Relaxed structures from a DFT study of gaseous CHFI; name: fluoroiodomethyl radical

They can include metastable forms and fragments. An ion may have rearranged or come apart. Learned potentials proposed many of the starting structures.

The neutral form of CHFI (1 C, 1 F, 1 H and 1 I atoms, doublet), relaxed in ωB97X-D3(BJ):
4
pbc="F F F"
C 0.274 0.055 -0.123
H 0.42 -0.563 -1.005
F -0.09 1.307 -0.399
I -0.604 -0.799 1.526

The cation of CHFI (1 C, 1 F, 1 H and 1 I atoms, charge +1, singlet), relaxed in ωB97X-D3(BJ):
4
pbc="F F F"
C 0.046 0.047 -0.166
H 0.401 -0.477 -1.058
F -0.085 1.296 -0.296
I -0.362 -0.866 1.52

The anion of CHFI (1 C, 1 F, 1 H and 1 I atoms, charge -1, singlet), relaxed in ωB97X-D3(BJ):
4
pbc="F F F"
C 0.612 0.128 -0.172
H 0.174 -0.547 -0.941
F -0.086 1.325 -0.434
I -0.7 -0.905 1.547
